Relaxed surfaces of CoB5Ta3 (P-62c)

Miller indices refer to the conventional cell with roughly a = 5.6 Å, c = 6.6 Å. A slab's termination, or an adsorbate's site, needn't be the most stable one. Unless it was free, the lattice is the bulk crystal's, which may come from another functional.

A (11-22) slab (50 B, 10 Co and 30 Ta atoms), relaxed in r2SCAN with the first 28 atoms held:
90
Lattice="8.6558 0 0 0 9.6074 0 0 0 24.1773" pbc="T T F"
B 0.271 0 10.34
Co 4.599 1.601 10.34
Co 0.271 3.202 10.34
B 4.599 4.804 10.34
B 0.271 6.405 10.34
B 4.599 8.006 10.34
B 7.773 0.105 11.723
B 3.445 4.699 11.723
B 7.785 6.311 11.708
B 3.457 8.1 11.708
B 3.341 1.612 11.847
B 7.669 3.192 11.847
Ta 5.27 0 12.129
Ta 0.96 1.585 12.107
Ta 5.288 3.219 12.107
Ta 0.942 4.804 12.129
Ta 5.288 6.389 12.107
Ta 0.96 8.022 12.107
B 2.822 0 12.469
B 7.15 1.601 12.469
B 2.822 3.202 12.469
B 7.15 4.804 12.469
Co 2.822 6.405 12.469
Co 7.15 8.006 12.469
B 6.008 1.507 13.837
B 1.68 3.296 13.837
B 5.996 4.908 13.852
B 1.668 9.503 13.852
B 2.76 0.114 7.579
B 7.088 4.69 7.579
B 2.743 6.293 7.605
B 7.071 8.118 7.605
B 7.04 1.603 7.68
B 2.712 3.2 7.68
Ta 0.146 0.052 7.998
Ta 4.488 1.634 7.974
Ta 0.16 3.17 7.974
Ta 4.474 4.751 7.998
Ta 0.158 6.361 7.958
Co 6.349 6.404 8.013
Co 2.021 8.007 8.013
Ta 4.486 8.05 7.958
B 6.373 0.033 8.087
B 2.068 1.632 8.055
B 6.396 3.171 8.055
B 2.045 4.771 8.087
B 0.934 1.516 9.603
B 5.262 3.288 9.603
B 0.918 4.89 9.605
B 5.246 9.521 9.605
B 5.148 6.411 9.664
B 0.82 8 9.664
Ta 7.057 1.572 10.035
Ta 2.729 3.232 10.035
Ta 7.028 4.817 10.027
Ta 2.731 6.383 9.989
Ta 7.059 8.028 9.989
Ta 2.7 9.594 10.027
B 1.558 6.412 13.95
B 5.886 7.999 13.95
Ta 3.543 1.557 14.192
Ta 7.871 3.247 14.192
Ta 3.489 4.82 14.204
Ta 7.817 9.591 14.204
Ta 7.837 6.397 14.296
Ta 3.509 8.014 14.296
Co 1.02 1.596 14.647
Co 5.348 3.207 14.647
B 1.024 4.814 14.589
B 5.351 6.427 14.615
B 1.023 7.984 14.615
B 5.352 9.597 14.589
B 4.211 0.095 16.047
B 8.539 4.709 16.047
B 4.202 6.302 16.016
B 8.53 8.11 16.016
Ta 1.76 0.02 16.249
Ta 6.088 4.784 16.249
Ta 1.757 6.349 16.233
Ta 6.085 8.062 16.233
Ta 6.098 1.58 16.268
Ta 1.771 3.224 16.268
B 8.488 1.611 16.383
B 4.16 3.193 16.383
B 3.539 1.599 16.634
B 7.867 3.204 16.634
B 3.536 4.807 16.624
B 7.864 9.604 16.624
Co 7.92 6.424 16.984
Co 3.592 7.987 16.984

A (30-34) slab (90 B, 18 Co and 54 Ta atoms), relaxed in r2SCAN:
162
Lattice="5.5468 0 0 0 27.6877 0 0 0 24.2736" pbc="T T F"
Co 2.716 16.344 7.337
Co 2.734 20.871 7.336
B 4.473 2.686 7.533
B 2.778 2.624 7.643
B 2.795 7.233 7.608
B 2.827 11.822 7.64
B 4.676 16.367 7.642
B 4.684 20.9 7.646
B 4.485 25.699 7.576
Ta 3.628 0.124 7.676
Ta 3.652 4.815 7.663
B 4.503 7.189 7.658
Ta 3.695 9.412 7.713
B 4.521 11.787 7.694
Ta 3.757 18.57 7.747
Ta 3.729 23.092 7.714
B 2.796 25.597 7.685
Ta 3.7 14.006 7.771
Co 0.044 1.336 8.4
B 1.754 6.081 8.377
B 1.771 10.677 8.414
Co 0.058 24.363 8.432
B 5.533 6.033 8.5
B 0.016 10.639 8.503
B 1.972 1.429 8.645
Ta 0.877 3.707 8.616
B 0.017 15.195 8.599
B 0.025 19.752 8.639
Ta 0.873 8.287 8.654
Ta 0.905 12.904 8.676
B 1.805 15.139 8.744
B 2.01 24.409 8.689
Ta 0.947 26.701 8.681
Ta 0.906 17.485 8.784
B 1.821 19.733 8.77
Ta 0.901 22.025 8.792
B 4.605 0.226 9.811
B 2.782 0.278 9.806
Ta 3.707 2.557 9.849
Co 2.756 4.927 9.779
B 4.738 4.934 9.803
Co 2.757 9.534 9.801
B 4.741 9.551 9.839
B 4.564 14.19 9.846
Ta 3.723 7.191 9.893
Ta 3.683 11.817 9.927
B 2.762 14.114 9.895
Ta 3.648 16.381 9.899
B 2.777 18.715 9.9
B 4.56 18.772 9.877
Ta 3.712 20.984 9.882
B 2.809 23.316 9.855
B 4.621 23.279 9.884
Ta 3.747 25.624 9.855
Ta 0.948 1.471 10.902
B 0.001 3.783 10.93
Ta 0.897 6.105 10.924
B 1.838 22.274 10.949
B 0.029 26.838 10.921
B 1.815 26.907 10.882
B 1.788 3.719 10.992
B 1.791 8.308 11.019
B 5.536 8.384 10.962
Ta 0.907 10.658 11.025
Co 0.016 12.982 10.986
B 1.953 12.965 11.016
Ta 0.945 15.278 11.036
Co 0.009 17.579 11.026
Ta 0.921 19.907 11.02
B 0.034 22.196 10.992
Ta 0.95 24.494 10.96
B 1.951 17.594 11.051
B 4.584 2.733 12.029
Ta 3.693 0.366 12.073
B 2.778 2.66 12.087
Ta 3.687 4.942 12.111
B 2.764 7.264 12.108
B 4.564 7.329 12.072
Ta 3.706 9.569 12.137
Ta 3.788 23.413 12.137
Co 2.792 25.724 12.103
B 4.757 25.732 12.094
B 4.564 11.808 12.201
B 2.764 11.873 12.165
Ta 3.687 14.196 12.163
B 4.584 16.404 12.244
B 2.778 16.477 12.187
Ta 3.693 18.772 12.2
Co 2.792 21.101 12.171
B 4.757 21.093 12.18
B 1.951 1.543 13.223
Co 0.009 1.558 13.248
Ta 0.945 3.859 13.238
Ta 0.907 8.479 13.249
Co 0.016 6.155 13.288
B 1.953 6.173 13.257
B 1.791 10.829 13.255
B 5.536 10.754 13.311
Ta 0.897 13.032 13.35
B 0.001 15.354 13.344
B 1.788 15.418 13.281
Ta 0.95 22.332 13.314
B 0.034 24.63 13.282
B 1.838 24.551 13.325
Ta 0.921 26.918 13.253
Ta 0.948 17.666 13.372
B 1.815 19.918 13.391
B 0.029 19.987 13.352
Ta 3.683 7.32 14.347
B 2.777 0.422 14.374
B 4.56 0.365 14.397
Ta 3.648 2.757 14.375
B 4.564 4.948 14.428
B 2.762 5.024 14.379
B 4.741 9.586 14.435
Ta 3.723 11.946 14.381
Ta 3.707 16.58 14.424
Ta 3.747 21.201 14.418
B 2.809 23.509 14.419
B 4.621 23.546 14.389
Ta 3.712 25.841 14.392
Co 2.757 9.604 14.473
Co 2.756 14.21 14.495
B 4.738 14.203 14.471
B 2.782 18.86 14.467
B 4.605 18.911 14.462
Ta 0.906 1.653 15.49
B 1.805 3.998 15.529
Ta 0.901 24.8 15.481
B 1.821 27.092 15.503
Ta 0.905 6.234 15.597
Ta 0.873 10.851 15.62
B 1.972 17.709 15.629
Ta 0.947 20.124 15.593
B 2.01 22.416 15.584
B 0.025 27.073 15.635
B 0.017 3.942 15.675
Ta 0.877 15.431 15.658
B 0.016 8.498 15.771
B 5.533 13.104 15.774
Co 0.058 22.462 15.842
B 1.771 8.46 15.86
B 1.754 13.057 15.896
Co 0.044 17.801 15.874
Ta 3.757 0.567 16.527
Ta 3.7 5.131 16.502
B 4.676 2.771 16.632
B 2.827 7.315 16.634
B 4.521 7.35 16.58
Ta 3.695 9.726 16.561
B 4.503 11.948 16.616
Ta 3.652 14.322 16.61
B 2.778 16.513 16.631
Ta 3.628 19.013 16.597
B 2.796 21.228 16.589
Ta 3.729 23.734 16.56
B 4.684 25.925 16.628
B 2.795 11.905 16.666
B 4.473 16.452 16.741
B 4.485 21.126 16.697
Co 2.716 2.793 16.936
Co 2.734 25.954 16.938

A (11-23) slab (60 B, 12 Co and 36 Ta atoms), relaxed in r2SCAN with the first 44 atoms held:
108
Lattice="9.6074 0 0 4.8037 10.6481 0 0 0 25.1462" pbc="T T F"
Co 3.202 5.184 10.773
B 6.405 5.184 10.773
B 9.607 5.184 10.773
Ta 6.389 7.672 10.912
Ta 9.607 7.65 10.929
Ta 12.826 7.672 10.912
B 9.503 10.184 11.032
B 12.904 10.198 11.02
B 6.416 10.057 11.133
B 4.804 9.424 11.639
B 8.006 9.424 11.639
Co 11.209 9.424 11.639
Ta 9.607 1.243 11.794
Ta 3.219 1.265 11.777
Ta 6.389 1.265 11.777
B 6.311 3.791 11.885
B 9.712 3.776 11.897
B 3.192 3.649 11.999
B 1.601 3.016 12.504
B 4.804 3.016 12.504
Co 8.006 3.016 12.504
Ta 8.022 5.505 12.642
Ta 11.192 5.505 12.642
Ta 4.804 5.483 12.66
B 4.699 8.017 12.762
B 8.1 8.031 12.751
B 11.219 7.89 12.864
Co 6.405 7.257 13.369
B 9.607 7.257 13.369
B 12.81 7.257 13.369
Ta 6.389 9.746 13.508
Ta 9.607 9.724 13.525
Ta 12.826 9.746 13.508
B 1.507 1.624 13.616
B 4.908 1.609 13.628
B 7.995 1.482 13.729
Co 3.202 0.849 14.235
B 6.405 0.849 14.235
B 9.607 0.849 14.235
Ta 3.219 3.338 14.373
Ta 6.389 3.338 14.373
Ta 9.607 3.316 14.391
B 9.503 5.85 14.493
B 3.296 5.864 14.482
Ta 1.613 1.447 7.648
Ta 4.712 1.457 7.637
Ta 8.111 1.44 7.656
B 8.137 3.925 7.736
B 4.682 3.96 7.71
B 11.21 3.878 7.804
Co 6.404 3.06 7.948
B 9.647 3.147 8.003
B 3.164 3.177 7.966
Ta 6.371 5.497 8.406
Ta 3.187 5.559 8.428
Ta 9.647 5.524 8.461
B 9.71 8.135 8.535
B 6.301 8.163 8.539
B 12.81 8.067 8.606
Co 7.993 7.353 8.831
B 4.775 7.379 8.893
B 11.243 7.397 8.865
Ta 4.755 9.791 9.225
Ta 8.066 9.807 9.185
Ta 11.24 9.826 9.2
B 6.41 1.586 9.367
B 3.303 1.74 9.356
B 9.517 1.736 9.375
Co 1.608 0.939 9.864
B 4.819 0.917 9.897
B 8.004 0.953 9.92
Ta 1.57 3.43 10.122
Ta 4.824 3.384 10.093
Ta 8.027 3.435 10.072
B 8.002 5.872 10.235
B 4.893 5.974 10.177
B 11.129 5.99 10.184
B 6.407 5.723 14.556
B 4.811 5.063 15.069
B 7.991 5.067 15.088
Co 11.207 5.072 15.107
Ta 4.755 7.605 15.201
Ta 11.234 7.655 15.217
Ta 8.017 7.598 15.26
B 4.875 10.108 15.396
B 11.14 10.109 15.4
B 7.996 9.982 15.618
Ta 1.571 1.211 16.023
Ta 4.788 1.204 16
Ta 8.043 1.264 15.98
B 6.388 9.316 16.003
B 9.609 9.313 16.009
B 8.108 3.67 16.249
B 4.721 3.613 16.251
Co 12.816 9.406 16.298
B 1.611 3.518 16.544
B 3.207 2.831 16.727
B 9.598 2.88 16.739
Ta 6.371 5.466 16.828
Ta 3.244 5.344 16.869
Ta 9.609 5.427 16.86
B 6.239 7.803 16.979
B 9.745 7.784 16.993
Co 6.42 2.917 17.079
B 12.802 7.576 17.092
B 11.229 6.911 17.398
B 4.776 6.974 17.44
Co 7.986 7.245 17.764

A (10-11) slab (60 B, 12 Co and 36 Ta atoms), relaxed in r2SCAN with the first 40 atoms held:
108
Lattice="8.6558 0 0 -3.5545 10.5088 0 0 0 26.5877" pbc="T T F"
B 7.785 0.56 11.343
B 6.008 5.815 11.343
Co 7.15 2.418 11.352
Co 5.373 7.673 11.352
Ta 5.288 0.793 11.676
Ta 3.511 6.047 11.676
Co 2.822 0.955 12.001
B 1.668 4.347 12.009
Co 1.045 6.209 12.001
B -0.109 9.601 12.009
Ta -0.835 4.607 12.338
Ta -2.612 9.862 12.338
B 5.373 4.745 12.649
B 3.596 9.999 12.649
B 5.892 3.019 12.734
B 4.114 8.274 12.734
Ta 3.511 3.149 12.961
Ta 1.734 8.404 12.961
B 1.045 3.281 13.298
B -0.732 8.536 13.298
B 1.564 1.575 13.374
B -0.213 6.83 13.374
Ta 7.839 1.656 13.623
Ta 6.062 6.91 13.623
B 5.996 0.147 13.871
B 5.373 1.817 13.947
B 4.219 5.401 13.871
B 3.596 7.072 13.947
Ta 3.493 0.215 14.285
Ta 1.716 5.47 14.285
B -0.097 3.921 14.511
B -1.875 9.176 14.511
B 1.045 0.353 14.596
B -0.732 5.608 14.596
Ta 6.062 4.012 14.907
Ta 4.284 9.266 14.907
B 4.231 2.286 15.236
Co 3.596 4.144 15.245
B 2.453 7.54 15.236
Co 1.818 9.398 15.245
Co 2.005 0.606 7.289
B -0.96 9.346 7.574
Co 4.576 4.519 7.886
Co 2.806 9.798 7.873
Ta 6.97 4.247 8.015
Ta 5.303 9.535 7.964
B 5.268 2.667 8.178
B 3.486 7.967 8.17
Ta 2.791 2.851 8.59
Ta 0.945 8.171 8.582
B 0.257 3.025 8.74
B -1.525 8.172 8.694
B 0.839 1.325 8.769
B -0.909 6.496 8.825
Ta 7.06 1.444 9.144
Ta 5.269 6.684 9.139
B 4.611 1.54 9.332
B 2.805 6.798 9.29
B 3.341 5.091 9.431
B 1.596 10.333 9.463
Ta 0.949 5.2 9.721
Ta -0.806 10.449 9.709
B 0.308 0.102 10.047
B -0.842 3.68 10.048
B -2.623 8.923 10.035
B -1.471 5.352 10.069
Ta 5.26 3.779 10.397
Ta 3.461 9.03 10.389
B 3.481 2.199 10.666
B 2.836 3.892 10.709
B 1.695 7.457 10.65
B 1.053 9.144 10.713
Ta 0.977 2.289 11.004
Ta -0.805 7.551 11.01
Ta 1.74 2.51 15.578
Ta -0.039 7.762 15.572
B -0.147 0.809 15.898
Co -0.754 2.691 15.911
B -1.914 6.06 15.903
Co -2.509 7.947 15.945
Ta 6.033 1.076 16.14
Ta 4.252 6.341 16.146
B 3.569 1.22 16.526
B 1.794 6.466 16.499
B 2.317 4.74 16.567
B 0.529 9.985 16.564
Ta -0.036 4.922 16.884
Ta -1.839 10.178 16.872
B 4.33 10.258 17.319
B 6.157 5.012 17.365
B 4.875 8.569 17.396
B 6.685 3.33 17.456
Ta 4.263 3.444 17.541
Ta 2.499 8.657 17.516
B 2.402 1.889 17.828
B 0.677 7.054 17.78
B 1.802 3.577 17.861
B 0.114 8.755 17.895
Ta -0.088 1.909 18.005
Ta -1.875 7.247 18.062
B 6.62 0.398 18.338
B 4.867 5.668 18.35
B 6.073 2.006 18.4
B 4.285 7.27 18.398
Ta 2.578 5.778 18.547
Ta 4.265 0.474 18.592
B -1.025 9.322 19.012
Co 1.888 0.568 19.294
